Relaxed structures from a DFT study of Sc in place of Ti at the 180° domain wall on (100) in tetragonal PbTiO3

They can include metastable forms and reference structures, such as a clean host or a free molecule. Learned potentials proposed many of the starting structures, and made any amorphous part.

The defect with the wall at one place (O108Pb36ScTi35, charge -1), relaxed in r2SCAN+rVV10:
180
Lattice="8.2658 0 0 0 7.8106 0 0.0004 0.0001 35.1343" pbc="T T T"
O 2.019 1.866 0.007
O 6.153 1.866 0.007
O 2.019 5.771 0.007
O 6.152 5.771 0.007
O 0.067 1.919 1.928
O 4.201 1.918 1.927
Ti 1.88 2.006 1.939
Ti 6.014 2.006 1.939
O 0.067 5.824 1.927
O 4.2 5.824 1.927
Ti 1.88 5.911 1.94
Ti 6.014 5.911 1.938
O 2.135 3.878 1.971
O 6.268 3.878 1.972
O 2.135 7.783 1.97
O 6.268 7.783 1.972
Pb 3.766 0.029 3.89
Pb 7.899 0.029 3.889
O 2.186 1.925 3.902
O 6.318 1.924 3.904
Pb 3.766 3.934 3.889
Pb 7.899 3.934 3.89
O 2.186 5.83 3.902
O 6.319 5.83 3.903
O 0.093 1.937 5.843
O 4.227 1.937 5.843
Ti 1.864 1.95 5.844
Ti 5.998 1.95 5.844
O 2.187 3.891 5.847
O 0.093 5.842 5.843
O 4.227 5.842 5.841
Ti 1.865 5.855 5.843
Ti 5.998 5.855 5.842
O 2.187 7.797 5.848
O 6.321 3.891 5.851
O 6.321 7.797 5.851
O 2.191 1.939 7.792
O 6.325 1.939 7.797
Pb 3.768 3.899 7.796
Pb 7.903 3.899 7.796
O 2.194 5.844 7.79
O 6.325 5.844 7.795
Pb 3.768 7.806 7.796
Pb 7.903 7.806 7.796
O 0.093 1.942 9.745
Ti 1.864 1.944 9.748
O 4.23 1.942 9.739
Ti 5.999 1.944 9.748
O 2.187 3.894 9.734
O 6.323 3.894 9.745
O 0.093 5.846 9.737
Ti 1.864 5.849 9.743
O 4.232 5.847 9.737
Ti 6.001 5.849 9.742
O 2.187 7.801 9.733
O 6.323 7.8 9.744
O 2.187 1.942 11.685
O 6.321 1.942 11.699
Pb 3.765 3.896 11.701
Pb 7.903 3.897 11.704
O 2.19 5.849 11.672
O 6.328 5.848 11.69
Pb 3.765 7.806 11.701
Pb 7.903 7.806 11.704
O 0.085 1.941 13.644
O 4.231 1.943 13.649
O 2.182 3.89 13.613
O 0.079 5.848 13.646
Ti 1.857 5.852 13.638
O 4.229 5.85 13.603
Ti 5.995 5.852 13.638
O 2.181 7.809 13.616
Ti 1.853 1.948 13.654
Ti 6.001 1.949 13.659
O 6.318 3.896 13.651
O 6.323 7.801 13.652
O 2.209 5.846 15.512
Pb 3.759 -0.001 15.605
O 2.17 1.946 15.591
O 6.317 1.937 15.612
Pb 3.761 3.909 15.608
Pb 7.892 3.94 15.632
O 6.279 5.848 15.595
Pb 7.888 7.794 15.618
O 2.23 0.075 17.577
O 0.067 1.945 17.581
O 4.236 1.937 17.582
Ti 1.851 1.952 17.564
Ti 6.001 1.96 17.568
O 2.235 3.82 17.581
O 6.282 3.883 17.577
O 4.236 5.847 17.585
O 8.178 5.821 17.597
Sc 1.893 5.858 17.568
Ti 6.043 5.868 17.564
O 6.297 7.81 17.577
Pb 3.779 0.039 19.488
Pb 7.897 0.015 19.481
O 6.319 1.924 19.538
Pb 3.785 3.946 19.49
Pb 7.911 3.994 19.462
O 2.178 1.933 19.559
O 2.221 5.833 19.633
O 6.278 5.837 19.56
O 0.087 1.93 21.546
O 4.236 1.926 21.54
Ti 1.894 2.012 21.478
Ti 6.049 2.018 21.479
O 2.179 3.881 21.537
O 6.297 3.887 21.5
O 0.087 5.83 21.535
Ti 1.905 5.922 21.499
Ti 6.038 5.917 21.503
O 2.17 7.801 21.539
O 6.314 7.791 21.499
O 4.229 5.844 21.592
Pb 4.061 0.188 23.379
Pb 8.2 0.186 23.395
O 6.221 1.871 23.448
Pb 4.045 4.075 23.383
Pb 8.218 4.095 23.401
O 2.088 1.881 23.46
O 2.072 5.77 23.475
O 6.242 5.783 23.456
O 4.027 1.917 25.393
O 8.157 1.918 25.385
Ti 2.213 1.998 25.375
Ti 6.343 2.002 25.369
O 1.963 3.877 25.441
O 6.095 3.877 25.431
O 4.029 5.825 25.388
O 8.157 5.818 25.401
Ti 2.217 5.907 25.384
Ti 6.344 5.906 25.377
O 1.961 7.784 25.435
O 6.098 7.783 25.433
Pb 0.318 0.031 27.308
Pb 4.453 0.033 27.305
Pb 0.318 3.937 27.307
Pb 4.453 3.934 27.306
O 1.902 1.92 27.362
O 6.038 1.923 27.358
O 1.905 5.829 27.365
O 6.035 5.827 27.36
O 3.99 1.932 29.306
O 8.122 1.932 29.309
Ti 2.216 1.957 29.281
Ti 6.349 1.957 29.28
O 1.896 3.889 29.315
O 6.028 3.888 29.313
O 3.99 5.838 29.311
O 8.121 5.837 29.308
Ti 2.217 5.862 29.284
Ti 6.348 5.862 29.282
O 1.895 7.794 29.316
O 6.028 7.794 29.312
Pb 0.307 0.033 31.215
Pb 4.44 0.033 31.215
Pb 0.307 3.937 31.215
Pb 4.44 3.937 31.215
O 1.886 1.924 31.252
O 6.018 1.924 31.25
O 1.885 5.829 31.252
O 6.019 5.83 31.251
O 3.994 1.923 33.232
O 8.127 1.922 33.232
Ti 2.182 2.009 33.189
Ti 6.315 2.009 33.189
O 1.919 3.88 33.193
O 6.053 3.88 33.192
O 3.994 5.827 33.232
O 8.127 5.828 33.233
Ti 2.183 5.914 33.19
Ti 6.315 5.915 33.19
O 1.92 7.786 33.192
O 6.052 7.786 33.192
Pb 4.12 0.195 35.117
Pb 8.255 0.194 35.116
Pb 4.121 4.099 35.117
Pb 8.256 4.1 35.114
